Relaxed surfaces of LaNiO2 (P4/mmm)

Miller indices refer to the conventional cell with roughly a = 4.0 Å, c = 3.3 Å. A slab's termination, or an adsorbate's site, needn't be the most stable one. Unless it was free, the lattice is the bulk crystal's, which may come from another functional.

A (001) slab with O added as an adsorbate (6 La, 6 Ni and 13 O atoms, net moment 1.3 μB), relaxed in RPBE with the first 19 atoms held:
25
Lattice="5.6613 0 0 0 5.6613 0 0 0 25.8795" pbc="T T F"
Ni 2.831 0 6.859
O 1.548 1.283 6.984
O 4.114 4.378 6.984
La 0 0 8.175
La 2.831 2.831 8.175
O 4.269 1.439 9.735
O 1.392 4.223 9.735
Ni 2.831 0 9.964
Ni 0 2.831 10.014
O 1.411 1.42 10.188
O 4.251 4.241 10.188
La 0 0 11.684
La 2.831 2.831 11.684
O 4.241 1.411 13.179
O 1.42 4.251 13.179
Ni 2.831 0 13.354
Ni 0 2.831 13.403
O 1.439 1.392 13.632
O 4.223 4.269 13.632
La 0.125 0.023 15.411
La 2.808 2.706 15.411
O 1.549 1.281 16.589
O 4.433 1.615 16.564
O 1.215 4.059 16.564
Ni 0.227 2.603 17.017

A (001) slab with CO added as an adsorbate (1 C, 6 La, 6 Ni and 13 O atoms), relaxed in RPBE with the first 19 atoms held:
26
Lattice="5.6613 0 0 0 5.6613 0 0 0 25.8795" pbc="T T F"
Ni 2.831 0 6.859
O 1.548 1.283 6.984
O 4.114 4.378 6.984
La 0 0 8.175
La 2.831 2.831 8.175
O 4.269 1.439 9.735
O 1.392 4.223 9.735
Ni 2.831 0 9.964
Ni 0 2.831 10.014
O 1.411 1.42 10.188
O 4.251 4.241 10.188
La 0 0 11.684
La 2.831 2.831 11.684
O 4.241 1.411 13.179
O 1.42 4.251 13.179
Ni 2.831 0 13.354
Ni 0 2.831 13.403
O 1.439 1.392 13.632
O 4.223 4.269 13.632
La 0.01 0.008 15.2
La 2.822 2.82 15.201
O 4.472 1.715 16.287
O 1.113 4.018 16.286
Ni 0.411 2.418 17.135
C 1.275 1.552 18.378
O 1.819 1.007 19.248

A (001) slab with CO added as an adsorbate (1 C, 6 La, 6 Ni and 13 O atoms, net moment 0.2 μB), relaxed in RPBE with the first 19 atoms held:
26
Lattice="5.6613 0 0 0 5.6613 0 0 0 25.8795" pbc="T T F"
Ni 2.831 0 6.859
O 1.548 1.283 6.984
O 4.114 4.378 6.984
La 0 0 8.175
La 2.831 2.831 8.175
O 4.269 1.439 9.735
O 1.392 4.223 9.735
Ni 2.831 0 9.964
Ni 0 2.831 10.014
O 1.411 1.42 10.188
O 4.251 4.241 10.188
La 0 0 11.684
La 2.831 2.831 11.684
O 4.241 1.411 13.179
O 1.42 4.251 13.179
Ni 2.831 0 13.354
Ni 0 2.831 13.403
O 1.439 1.392 13.632
O 4.223 4.269 13.632
La 5.635 0.002 15.156
La 2.833 2.805 15.156
O 4.439 1.608 16.26
O 1.009 3.84 16.251
Ni 5.627 2.797 17.391
C 5.205 2.374 19.045
O 4.941 2.111 20.143

A (001) slab (6 La, 6 Ni and 12 O atoms), relaxed in RPBE with the first 19 atoms held:
24
Lattice="5.6613 0 0 0 5.6613 0 0 0 25.8795" pbc="T T F"
Ni 2.831 0 6.859
O 1.548 1.283 6.984
O 4.114 4.378 6.984
La 0 0 8.175
La 2.831 2.831 8.175
O 4.269 1.439 9.735
O 1.392 4.223 9.735
Ni 2.831 0 9.964
Ni 0 2.831 10.014
O 1.411 1.42 10.188
O 4.251 4.241 10.188
La 0 0 11.684
La 2.831 2.831 11.684
O 4.241 1.411 13.179
O 1.42 4.251 13.179
Ni 2.831 0 13.354
Ni 0 2.831 13.403
O 1.439 1.392 13.632
O 4.223 4.269 13.632
La 2.831 2.83 15.191
La 0 5.661 15.192
O 4.379 1.548 16.383
O 1.283 4.112 16.383
Ni 0 2.831 16.505
